Relaxed structures: R-3 CrI3(0001) on R-3m RbLuSe2(0001)

2 cells of CrI3(0001) on 6 of RbLuSe2(0001), with [11-20] along [1-100]; the film is strained by +3.3% and +3.3% in the plane and −3.7% along its normal. The learned potential PET-MAD placed the film on the substrate, for up to three pairs of terminations. DFT then relaxed up to 6 Å on each side of the interface, with the rest of the substrate held and the rest of the film rigid, and the same atoms of each slab alone.

The interface (16 Cr, 48 I, 18 Lu, 18 Rb and 36 Se atoms), relaxed in r2SCAN+rVV10:
136
Lattice="-6.1664 -3.5602 0 6.1664 -10.6806 0 0 0 61.44" pbc="T T F"
Rb 2.031 -10.695 6.568
Rb -0.025 -7.135 6.568
Rb -2.08 -3.575 6.568
Se -0.019 -11.874 8.699
Se 4.123 -11.857 8.697
Se -2.074 -8.314 8.699
Se 2.067 -8.297 8.697
Se -4.13 -4.754 8.699
Se 0.012 -4.737 8.697
Lu 2.033 -13.063 10.239
Lu -0.023 -9.503 10.239
Lu 4.123 -9.486 10.232
Lu -2.078 -5.943 10.239
Lu 2.068 -5.925 10.232
Lu 0.013 -2.365 10.232
Se 2.058 -10.676 11.781
Se 6.16 -10.682 11.785
Se 0.003 -7.115 11.781
Se 4.105 -7.122 11.785
Se -2.052 -3.555 11.781
Se 2.049 -3.561 11.785
Rb 0 -11.867 14.141
Rb -2.055 -8.307 14.141
Rb 2.056 -8.307 14.141
Rb -4.111 -4.747 14.141
Rb 0 -4.747 14.141
Rb -2.055 -1.187 14.141
Se 0 -9.494 16.561
Se 4.111 -9.494 16.561
Se -2.056 -5.934 16.561
Se 2.056 -5.934 16.561
Se -4.111 -2.373 16.561
Se 0 -2.373 16.561
Lu 2.055 -10.681 18.086
Lu 0 -7.12 18.086
Lu 4.111 -7.12 18.086
Lu -2.055 -3.56 18.086
Lu 2.055 -3.56 18.086
Lu 0 0 18.086
Se 0 -11.867 19.611
Se -2.055 -8.307 19.611
Se 2.056 -8.307 19.611
Se -4.111 -4.747 19.611
Se 0 -4.747 19.611
Se -2.055 -1.187 19.611
Rb 0 -9.494 22.031
Rb 4.111 -9.494 22.031
Rb -2.056 -5.934 22.031
Rb 2.056 -5.934 22.031
Rb -4.111 -2.373 22.031
Rb 0 -2.373 22.031
Se 0 -14.239 24.399
Se 2.047 -10.681 24.412
Se -0.011 -7.125 24.421
Se 4.107 -7.117 24.411
Se -2.061 -3.565 24.412
Se 2.055 -3.563 24.411
Lu 4.122 -11.859 25.944
Lu -0.016 -11.876 25.953
Lu -2.077 -8.317 25.967
Lu 2.064 -8.299 25.958
Lu -4.128 -4.754 25.953
Lu 0.009 -4.741 25.958
Se 2.047 -13.057 27.423
Se -0.008 -9.506 27.435
Se 4.123 -9.49 27.441
Se -2.072 -5.931 27.436
Se 0.007 -2.361 27.441
Se 2.057 -5.931 27.458
Rb 2.076 -10.697 29.698
Rb -0.053 -7.151 29.7
Rb -2.06 -3.529 29.7
I 1.898 -13.132 32.552
I 0.105 -9.521 32.585
I 4.1 -9.304 32.562
I 1.975 -5.975 32.584
I -2.003 -5.835 32.57
I 0.166 -2.468 32.566
Cr -0.022 -11.862 34.141
Cr 2.067 -8.289 34.133
Cr 0.021 -4.754 34.121
Cr -4.114 -4.779 34.152
I 1.893 -10.604 35.648
I -2.048 -3.749 35.639
I 0.119 -14.133 35.675
I 4.111 -7.289 35.676
I 0.157 -7.026 35.657
I 1.888 -3.511 35.686
I 4.007 -9.571 39.105
I -0.004 -9.376 39.105
I -2.159 -6.011 39.105
I 2.171 -6 39.105
I -3.995 -2.439 39.105
I -0.004 -2.255 39.105
Cr -2.053 -8.316 40.616
Cr 2.058 -8.316 40.605
Cr -4.108 -4.755 40.605
Cr -2.053 -1.195 40.616
I 2.165 -10.62 42.116
I 0.009 -7.256 42.116
I -4.002 -7.06 42.116
I 4.001 -7.071 42.116
I -2.166 -3.511 42.116
I 0.009 -0.135 42.116
I 2.052 -12.936 45.523
I -0.104 -9.572 45.523
I 4.227 -9.56 45.523
I -1.94 -6 45.523
I 2.052 -5.815 45.523
I -0.104 -2.451 45.523
Cr 0.003 -11.876 47.034
Cr -2.053 -8.316 47.023
Cr 0.003 -4.755 47.034
Cr -2.053 -1.195 47.023
I 2.065 -10.816 48.534
I -1.946 -10.62 48.534
I 6.056 -10.631 48.534
I -0.11 -7.071 48.534
I 2.065 -3.695 48.534
I -1.946 -3.499 48.534
I 0.116 -9.56 51.941
I 4.107 -9.376 51.941
I 1.952 -6.011 51.941
I -2.059 -5.815 51.941
I -4.215 -2.451 51.941
I 0.116 -2.439 51.941
Cr 0.003 -11.876 53.441
Cr 0.003 -4.755 53.441
Cr 2.058 -8.316 53.452
Cr -4.108 -4.755 53.452
I 1.945 -10.631 54.952
I 4.12 -7.256 54.952
I 0.109 -7.06 54.952
I -2.046 -3.695 54.952
I -6.057 -3.5 54.952
I 1.945 -3.511 54.952

The strained slab of R-3 CrI3(0001) alone (16 Cr and 48 I atoms), relaxed in r2SCAN+rVV10:
64
Lattice="-6.1664 -3.5602 0 6.1664 -10.6806 0 0 0 35.84" pbc="T T F"
I 4.11 -9.302 6.747
I 1.897 -6.032 6.745
I -2.06 -5.752 6.746
I -4.267 -2.469 6.747
I 0.163 -2.465 6.745
I 0.172 -9.587 6.75
Cr 0.004 -11.87 8.279
Cr 2.059 -8.305 8.286
Cr -4.111 -4.747 8.284
Cr 0 -4.749 8.276
I 0.149 -14.152 9.81
I 1.905 -10.598 9.806
I 4.122 -7.291 9.807
I 0.149 -7.031 9.809
I -2.05 -3.732 9.809
I 1.903 -3.479 9.809
I 4.006 -9.563 13.206
I -0.005 -9.367 13.206
I -2.16 -6.003 13.206
I 2.17 -5.992 13.206
I -3.996 -2.432 13.206
I -0.005 -2.247 13.206
Cr -2.054 -8.308 14.716
Cr 2.057 -8.308 14.706
Cr -4.109 -4.747 14.706
Cr -2.054 -1.187 14.716
I 2.164 -10.612 16.216
I 0.008 -7.248 16.216
I -4.003 -7.052 16.216
I 3.999 -7.063 16.216
I -2.167 -3.503 16.216
I 0.008 -0.127 16.216
I 2.051 -12.928 19.624
I -0.105 -9.563 19.624
I 4.226 -9.552 19.624
I -1.941 -5.992 19.624
I 2.05 -5.807 19.624
I -0.105 -2.443 19.624
Cr 0.002 -11.868 21.134
Cr -2.054 -8.308 21.124
Cr 0.002 -4.747 21.134
Cr -2.054 -1.187 21.124
I 2.064 -10.808 22.634
I -1.947 -10.612 22.634
I 6.055 -10.623 22.634
I -0.112 -7.063 22.634
I 2.064 -3.687 22.634
I -1.947 -3.491 22.634
I 0.115 -9.552 26.042
I 4.106 -9.367 26.042
I 1.951 -6.003 26.042
I -2.061 -5.807 26.042
I -4.216 -2.443 26.042
I 0.115 -2.432 26.042
Cr 0.002 -11.868 27.542
Cr 0.002 -4.747 27.542
Cr 2.057 -8.308 27.552
Cr -4.109 -4.747 27.552
I 0.108 -14.172 29.052
I 1.944 -10.623 29.052
I 4.119 -7.248 29.052
I 0.108 -7.052 29.052
I -2.047 -3.687 29.052
I 1.944 -3.503 29.052
